Relaxed crystal structures

LiGdPt2P2 (P-3m1), relaxed in r2SCAN:
{"group": "P-3m1", "cell": {"a": 4.128, "c": 6.625}, "sites": [["Li", "1a", 0, 0, 0], ["Gd", "1b", 0, 0, 0.5], ["Pt", "2d", "1/3", "2/3", 0.19], ["P", "2d", "1/3", "2/3", 0.7836]]}

LiBa2P (P63/mmc), relaxed in r2SCAN:
{"group": "P6_3/mmc", "cell": {"a": 4.486, "c": 17.004}, "sites": [["Ba", "4f", "1/3", "2/3", 0.1208], ["Li", "2b", 0, 0, 0.25], ["P", "2d", "1/3", "2/3", 0.75]]}

Li7LaP2 (R-3m), relaxed in r2SCAN:
{"group": "R-3m", "cell": {"a": 4.23, "c": 34.543}, "sites": [["La", "3a", 0, 0, 0], ["P", "6c", 0, 0, 0.2777], ["Li", "6c", 0, 0, 0.4038], ["Li", "6c", 0, 0, 0.0939], ["Li", "6c", 0, 0, 0.2025], ["Li", "3b", 0, 0, 0.5]]}

Li2Sr3Ni3P2 (R-3m), relaxed in r2SCAN:
{"group": "R-3m", "cell": {"a": 4.187, "c": 40.141}, "sites": [["Sr", "3a", 0, 0, 0], ["Sr", "6c", 0, 0, 0.1036], ["Ni", "3b", 0, 0, 0.5], ["Ni", "6c", 0, 0, 0.1727], ["P", "6c", 0, 0, 0.3848], ["Li", "6c", 0, 0, 0.2822]]}

LiBa2IrP (P63/mmc), relaxed in PBE:
{"group": "P6_3/mmc", "cell": {"a": 4.517, "c": 15.937}, "sites": [["Ba", "4f", "1/3", "2/3", 0.11], ["Li", "2b", 0, 0, 0.25], ["P", "2d", "1/3", "2/3", 0.75], ["Ir", "2a", 0, 0, 0]]}

Li3Ba3Cu2P2 (R3m), relaxed in r2SCAN:
{"group": "R3m", "cell": {"a": 4.424, "c": 44.067}, "sites": [["Ba", "3a", 0, 0, 0], ["Ba", "3a", 0, 0, 0.0973], ["Ba", "3a", 0, 0, 0.1984], ["Cu", "3a", 0, 0, 0.38], ["Cu", "3a", 0, 0, 0.7142], ["P", "3a", 0, 0, 0.4845], ["P", "3a", 0, 0, 0.9212], ["Li", "3a", 0, 0, 0.815], ["Li", "3a", 0, 0, 0.5914], ["Li", "3a", 0, 0, 0.2719]]}

Li3Sr3Si2P2 (R3m), relaxed in r2SCAN:
{"group": "R3m", "cell": {"a": 4.288, "c": 42.077}, "sites": [["Sr", "3a", 0, 0, 0], ["Sr", "3a", 0, 0, 0.1039], ["Sr", "3a", 0, 0, 0.2007], ["Si", "3a", 0, 0, 0.3782], ["Si", "3a", 0, 0, 0.7229], ["P", "3a", 0, 0, 0.4897], ["P", "3a", 0, 0, 0.9235], ["Li", "3a", 0, 0, 0.8179], ["Li", "3a", 0, 0, 0.591], ["Li", "3a", 0, 0, 0.2752]]}

Li3Sr3Zn2P2 (R3m), relaxed in r2SCAN:
{"group": "R3m", "cell": {"a": 4.398, "c": 41.408}, "sites": [["Sr", "3a", 0, 0, 0], ["Sr", "3a", 0, 0, 0.1025], ["Sr", "3a", 0, 0, 0.2008], ["Zn", "3a", 0, 0, 0.3814], ["Zn", "3a", 0, 0, 0.7155], ["P", "3a", 0, 0, 0.4877], ["P", "3a", 0, 0, 0.9212], ["Li", "3a", 0, 0, 0.8189], ["Li", "3a", 0, 0, 0.5923], ["Li", "3a", 0, 0, 0.2752]]}

Li4Sr3AlP2 (R3m), relaxed in r2SCAN:
{"group": "R3m", "cell": {"a": 4.459, "c": 42.234}, "sites": [["Sr", "3a", 0, 0, 0], ["Sr", "3a", 0, 0, 0.1082], ["Sr", "3a", 0, 0, 0.2033], ["Li", "3a", 0, 0, 0.3842], ["Al", "3a", 0, 0, 0.7194], ["P", "3a", 0, 0, 0.4917], ["P", "3a", 0, 0, 0.9227], ["Li", "3a", 0, 0, 0.8221], ["Li", "3a", 0, 0, 0.593], ["Li", "3a", 0, 0, 0.2764]]}

Li3Sr3Al2P2 (R3m), relaxed in r2SCAN:
{"group": "R3m", "cell": {"a": 4.437, "c": 42.263}, "sites": [["Sr", "3a", 0, 0, 0], ["Sr", "3a", 0, 0, 0.1079], ["Sr", "3a", 0, 0, 0.2032], ["Al", "3a", 0, 0, 0.3826], ["Al", "3a", 0, 0, 0.7212], ["P", "3a", 0, 0, 0.4927], ["P", "3a", 0, 0, 0.9237], ["Li", "3a", 0, 0, 0.8218], ["Li", "3a", 0, 0, 0.592], ["Li", "3a", 0, 0, 0.277]]}

Li3Ca3Zn2P2 (R3m), relaxed in PBE:
{"group": "R3m", "cell": {"a": 4.313, "c": 38.04}, "sites": [["Ca", "3a", 0, 0, 0], ["Ca", "3a", 0, 0, 0.1031], ["Ca", "3a", 0, 0, 0.2015], ["Zn", "3a", 0, 0, 0.3807], ["Zn", "3a", 0, 0, 0.715], ["P", "3a", 0, 0, 0.4876], ["P", "3a", 0, 0, 0.9202], ["Li", "3a", 0, 0, 0.82], ["Li", "3a", 0, 0, 0.5918], ["Li", "3a", 0, 0, 0.2794]]}

Li3Ca3Cu2P2 (R3m), relaxed in r2SCAN:
{"group": "R3m", "cell": {"a": 4.214, "c": 37.965}, "sites": [["Ca", "3a", 0, 0, 0], ["Ca", "3a", 0, 0, 0.0984], ["Ca", "3a", 0, 0, 0.1983], ["Cu", "3a", 0, 0, 0.378], ["Cu", "3a", 0, 0, 0.7132], ["P", "3a", 0, 0, 0.4852], ["P", "3a", 0, 0, 0.9191], ["Li", "3a", 0, 0, 0.8159], ["Li", "3a", 0, 0, 0.588], ["Li", "3a", 0, 0, 0.2768]]}

Li3Ca3Cu2P2 (R3m), relaxed in PBE:
{"group": "R3m", "cell": {"a": 4.235, "c": 38.02}, "sites": [["Ca", "3a", 0, 0, 0], ["Ca", "3a", 0, 0, 0.0989], ["Ca", "3a", 0, 0, 0.1986], ["Cu", "3a", 0, 0, 0.3786], ["Cu", "3a", 0, 0, 0.7139], ["P", "3a", 0, 0, 0.4854], ["P", "3a", 0, 0, 0.919], ["Li", "3a", 0, 0, 0.8164], ["Li", "3a", 0, 0, 0.5885], ["Li", "3a", 0, 0, 0.277]]}

Li3Ba3Zn2P2 (R3m), relaxed in r2SCAN:
{"group": "R3m", "cell": {"a": 4.488, "c": 44.865}, "sites": [["Ba", "3a", 0, 0, 0], ["Ba", "3a", 0, 0, 0.1007], ["Ba", "3a", 0, 0, 0.1993], ["Zn", "3a", 0, 0, 0.3814], ["Zn", "3a", 0, 0, 0.7152], ["P", "3a", 0, 0, 0.4878], ["P", "3a", 0, 0, 0.923], ["Li", "3a", 0, 0, 0.8173], ["Li", "3a", 0, 0, 0.592], ["Li", "3a", 0, 0, 0.2713]]}
